Relaxed surfaces of Zr3NbN2C2 (R-3m)

Miller indices refer to the conventional cell with roughly a = 3.2 Å, c = 31.9 Å. A slab's termination, or an adsorbate's site, needn't be the most stable one. Unless it was free, the lattice is the bulk crystal's, which may come from another functional.

A (01-18) slab (10 C, 10 N, 5 Nb and 15 Zr atoms), relaxed in r2SCAN with the first 8 atoms held:
40
Lattice="3.2617 0 0 0 12.9975 0 0 0 24.3265" pbc="T T F"
N 0 6.304 12.104
Zr 1.631 7.966 12.13
C 0 9.58 12.123
Zr 1.631 1.56 12.196
N 0 3.221 12.223
Nb 1.631 4.763 12.163
Zr 1.631 11.261 12.163
C 0 12.943 12.204
N 0 6.498 7.505
C 0 12.838 7.485
Zr 1.631 1.559 7.589
C 0 3.23 7.583
N 0 9.469 7.588
Zr 1.631 11.235 7.587
Zr 1.631 4.861 7.728
Nb 1.631 7.914 7.816
C 1.631 1.576 9.843
Nb 0 6.398 9.828
C 1.631 11.228 9.778
Zr 0 3.178 9.889
N 1.631 4.821 9.92
N 1.631 7.972 9.855
Zr 0 9.633 9.875
Zr 0 12.897 9.863
N 1.631 4.705 14.407
Zr 0 6.348 14.438
N 1.631 1.553 14.472
Nb 0 3.127 14.499
C 1.631 7.949 14.483
Zr 0 9.626 14.463
C 1.631 11.295 14.548
Zr 0 12.89 14.452
Nb 1.631 1.611 16.511
Zr 1.631 4.664 16.598
N 0 0.057 16.739
C 0 6.295 16.743
Zr 1.631 7.966 16.737
Zr 1.631 11.288 16.74
N 0 3.028 16.821
C 0 9.685 16.841

A (0 1 -1 11) slab (12 C, 12 N, 6 Nb and 18 Zr atoms), relaxed in r2SCAN with the first 18 atoms held:
48
Lattice="3.2617 0 0 1.6309 14.8145 0 0 0 26.8338" pbc="T T F"
Zr 3.262 12.141 11.255
N 1.631 13.778 11.539
Nb 1.631 0.495 11.72
N 3.262 2.027 11.901
Zr 1.631 3.664 12.185
C 3.262 5.26 12.429
Zr 1.631 6.915 12.73
C 3.262 8.57 13.031
Zr 1.631 10.166 13.275
N 3.262 11.803 13.559
Nb 1.631 13.335 13.74
N 1.631 0.052 13.921
Zr 3.262 1.689 14.205
C 1.631 3.285 14.448
Zr 3.262 4.94 14.75
C 1.631 6.595 15.051
Zr 3.262 8.191 15.295
N 1.631 9.828 15.579
N 3.262 3.155 7.691
Nb 1.631 4.265 7.939
N 3.262 5.945 7.964
Zr 1.631 7.624 8.207
C 3.262 9.225 8.371
Zr 1.631 10.898 8.733
C 3.262 12.529 8.98
Zr 1.631 14.117 9.37
N 1.631 0.909 9.455
Nb 3.262 2.282 9.707
N 1.631 3.977 9.914
Zr 3.262 5.694 10.22
C 1.631 7.258 10.38
Zr 3.262 8.907 10.717
C 1.631 10.563 10.973
Nb 3.262 11.332 15.82
N 1.631 12.898 15.938
Zr 3.262 14.528 16.191
C 3.262 1.29 16.499
Zr 1.631 2.965 16.752
C 3.262 4.632 17.175
Zr 1.631 6.319 17.314
N 3.262 7.966 17.544
Nb 1.631 9.546 17.594
N 3.262 10.89 18.105
Zr 1.631 12.521 18.101
C 3.262 14.107 18.496
Zr 3.262 0.864 18.702
C 1.631 2.589 19.111
Zr 3.262 4.029 19.287

A (01-18) slab (8 C, 8 N, 4 Nb and 12 Zr atoms), relaxed in RPBE with the first 16 atoms held:
32
Lattice="3.2802 0 0 0 13.0786 0 0 0 22.0634" pbc="T T F"
N 1.64 8.008 9.816
Zr 0 9.683 9.845
C 1.64 11.305 9.835
C 1.64 1.605 9.913
Zr 0 3.227 9.903
N 1.64 4.902 9.932
Nb 0 6.455 9.874
Zr 0 12.994 9.874
N 0 6.363 12.131
Zr 1.64 1.581 12.219
N 0 3.257 12.248
Nb 1.64 4.81 12.19
Zr 1.64 8.038 12.16
C 0 9.66 12.151
Zr 1.64 11.349 12.19
C 0 13.038 12.228
N 0 6.538 7.514
N 0 9.566 7.523
C 0 12.954 7.485
Zr 1.64 1.577 7.627
C 0 3.281 7.596
Zr 1.64 11.326 7.602
Zr 1.64 4.909 7.721
Nb 1.64 8.007 7.78
Nb 0 3.257 14.284
Zr 0 6.356 14.343
Zr 0 9.687 14.436
N 1.64 1.699 14.54
N 1.64 4.727 14.549
C 1.64 7.984 14.467
Zr 0 13.018 14.462
C 1.64 11.389 14.578

A (01-18) slab (8 C, 8 N, 4 Nb and 12 Zr atoms), relaxed in RPBE with the first 16 atoms held:
32
Lattice="3.2802 0 0 0 13.0786 0 0 0 22.0634" pbc="T T F"
C 0 12.954 6.235
C 0 3.281 6.346
N 0 6.538 6.264
N 0 9.566 6.273
Zr 1.64 1.577 6.377
Zr 1.64 11.326 6.352
Zr 1.64 4.909 6.471
Nb 1.64 8.007 6.53
Nb 0 6.455 8.624
N 1.64 8.008 8.566
Zr 0 9.683 8.595
C 1.64 11.305 8.585
Zr 0 12.994 8.624
C 1.64 1.605 8.663
Zr 0 3.227 8.653
N 1.64 4.902 8.682
Zr 1.64 1.543 10.944
N 0 3.185 10.93
Zr 1.64 8.011 10.872
Zr 1.64 11.322 10.931
Nb 1.64 4.722 11.035
N 0 6.323 10.959
C 0 9.633 10.965
C 0 13.003 11.009
Nb 0 3.237 13.012
Zr 0 6.341 13.133
C 1.64 7.961 13.232
Zr 0 9.657 13.204
Zr 0 12.987 13.221
N 1.64 1.665 13.265
N 1.64 4.695 13.341
C 1.64 11.367 13.336

A (01-18) slab with N added as an adsorbate (16 C, 17 N, 8 Nb and 24 Zr atoms), relaxed in RPBE with the first 32 atoms held:
65
Lattice="6.5603 0 0 0 13.0786 0 0 0 22.0634" pbc="T T F"
C 0 12.954 6.235
C 3.28 12.954 6.235
C 0 3.281 6.346
C 3.28 3.281 6.346
N 0 6.538 6.264
N 3.28 6.538 6.264
N 0 9.566 6.273
N 3.28 9.566 6.273
Zr 1.64 1.577 6.377
Zr 4.92 1.577 6.377
Zr 1.64 11.326 6.352
Zr 4.92 11.326 6.352
Zr 1.64 4.909 6.471
Zr 4.92 4.909 6.471
Nb 1.64 8.007 6.53
Nb 4.92 8.007 6.53
Nb 0 6.455 8.624
Nb 3.28 6.455 8.624
N 1.64 8.008 8.566
N 4.92 8.008 8.566
Zr 0 9.683 8.595
Zr 3.28 9.683 8.595
C 1.64 11.305 8.585
C 4.92 11.305 8.585
Zr 0 12.994 8.624
Zr 3.28 12.994 8.624
C 1.64 1.605 8.663
C 4.92 1.605 8.663
Zr 0 3.227 8.653
Zr 3.28 3.227 8.653
N 1.64 4.902 8.682
N 4.92 4.902 8.682
Zr 1.651 1.544 10.929
Zr 4.902 1.544 10.926
N 3.263 3.149 10.897
Zr 4.921 8.019 10.891
Zr 1.642 11.334 10.928
Zr 4.919 11.334 10.919
N 0.004 3.25 10.98
Nb 1.765 4.794 10.963
Nb 4.776 4.775 10.959
N 6.538 6.289 10.957
N 3.306 6.386 10.953
Zr 1.647 8.011 10.973
C 6.556 9.648 10.977
C 3.287 9.659 10.981
C 0 13.018 11.001
C 3.277 13.011 11.004
Nb 6.547 3.151 12.998
Nb 3.307 3.255 12.974
N 1.636 4.649 13.199
Zr 0.003 6.335 13.187
Zr 3.293 6.38 13.24
C 1.637 7.993 13.166
C 4.929 7.978 13.245
Zr 3.314 9.73 13.216
Zr 6.523 9.723 13.213
Zr 0.001 13.014 13.213
Zr 3.274 13.023 13.216
N 1.598 1.68 13.262
N 4.951 1.682 13.292
N 4.932 4.734 13.258
C 1.64 11.389 13.349
C 4.916 11.377 13.33
N 1.647 7.404 14.395

A (01-18) slab with N added as an adsorbate (16 C, 17 N, 8 Nb and 24 Zr atoms), relaxed in RPBE with the first 32 atoms held:
65
Lattice="6.5603 0 0 0 13.0786 0 0 0 22.0634" pbc="T T F"
C 0 12.954 6.235
C 3.28 12.954 6.235
C 0 3.281 6.346
C 3.28 3.281 6.346
N 0 6.538 6.264
N 3.28 6.538 6.264
N 0 9.566 6.273
N 3.28 9.566 6.273
Zr 1.64 1.577 6.377
Zr 4.92 1.577 6.377
Zr 1.64 11.326 6.352
Zr 4.92 11.326 6.352
Zr 1.64 4.909 6.471
Zr 4.92 4.909 6.471
Nb 1.64 8.007 6.53
Nb 4.92 8.007 6.53
Nb 0 6.455 8.624
Nb 3.28 6.455 8.624
N 1.64 8.008 8.566
N 4.92 8.008 8.566
Zr 0 9.683 8.595
Zr 3.28 9.683 8.595
C 1.64 11.305 8.585
C 4.92 11.305 8.585
Zr 0 12.994 8.624
Zr 3.28 12.994 8.624
C 1.64 1.605 8.663
C 4.92 1.605 8.663
Zr 0 3.227 8.653
Zr 3.28 3.227 8.653
N 1.64 4.902 8.682
N 4.92 4.902 8.682
Zr 1.64 7.992 10.823
Zr 4.92 1.531 10.93
N 0.005 3.188 10.932
N 3.275 3.188 10.932
Nb 1.64 4.742 10.938
N 3.292 6.324 10.948
N 6.549 6.324 10.948
Zr 4.92 8.012 10.855
Zr 1.64 11.328 10.923
Zr 1.64 1.534 10.953
C 0.002 9.628 10.97
C 3.278 9.628 10.97
Zr 4.92 11.34 10.991
C 0.011 13.005 10.994
C 3.269 13.005 10.994
Nb 4.92 4.718 11.065
Nb 3.38 3.265 12.999
Nb 6.461 3.265 12.999
Zr 3.298 6.33 13.112
Zr 6.542 6.33 13.112
N 1.64 1.599 13.245
C 1.64 7.958 13.22
C 4.92 7.969 13.231
Zr 0.047 9.598 13.185
Zr 3.233 9.598 13.185
N 4.92 1.753 13.252
N 1.64 4.67 13.255
C 4.92 11.337 13.304
C 1.64 11.374 13.334
Zr 0.046 13.024 13.269
Zr 3.234 13.024 13.269
N 4.92 4.747 13.384
N 4.92 12.041 14.44

A (01-18) slab (16 C, 16 N, 8 Nb and 24 Zr atoms), relaxed in RPBE with the first 32 atoms held:
64
Lattice="6.5603 0 0 0 13.0786 0 0 0 22.0634" pbc="T T F"
C 0 12.954 6.235
C 3.28 12.954 6.235
C 0 3.281 6.346
C 3.28 3.281 6.346
N 0 6.538 6.264
N 3.28 6.538 6.264
N 0 9.566 6.273
N 3.28 9.566 6.273
Zr 1.64 1.577 6.377
Zr 4.92 1.577 6.377
Zr 1.64 11.326 6.352
Zr 4.92 11.326 6.352
Zr 1.64 4.909 6.471
Zr 4.92 4.909 6.471
Nb 1.64 8.007 6.53
Nb 4.92 8.007 6.53
Nb 0 6.455 8.624
Nb 3.28 6.455 8.624
N 1.64 8.008 8.566
N 4.92 8.008 8.566
Zr 0 9.683 8.595
Zr 3.28 9.683 8.595
C 1.64 11.305 8.585
C 4.92 11.305 8.585
Zr 0 12.994 8.624
Zr 3.28 12.994 8.624
C 1.64 1.605 8.663
C 4.92 1.605 8.663
Zr 0 3.227 8.653
Zr 3.28 3.227 8.653
N 1.64 4.902 8.682
N 4.92 4.902 8.682
Zr 1.655 1.538 10.936
Zr 4.905 1.54 10.936
N 3.28 3.125 10.897
Zr 1.642 8.023 10.863
Zr 4.918 8.023 10.865
Zr 1.641 11.327 10.928
Zr 4.919 11.327 10.928
N 0.001 3.242 10.973
Nb 1.773 4.745 10.985
Nb 4.789 4.745 10.987
N 0.001 6.301 10.966
N 3.279 6.39 10.953
C 0 9.634 10.964
C 3.28 9.643 10.968
C 0 13.009 11.005
C 3.28 13.001 11.007
Nb 0 3.166 13.008
Nb 3.282 3.27 12.99
Zr 0.001 6.339 13.107
Zr 3.281 6.377 13.134
C 1.638 7.962 13.235
C 4.924 7.963 13.234
Zr 0 9.663 13.203
Zr 3.28 9.674 13.203
Zr 0 12.988 13.218
Zr 3.28 12.994 13.222
N 1.6 1.681 13.276
N 4.961 1.68 13.276
N 1.635 4.702 13.289
N 4.928 4.701 13.293
C 1.642 11.371 13.34
C 4.918 11.371 13.34
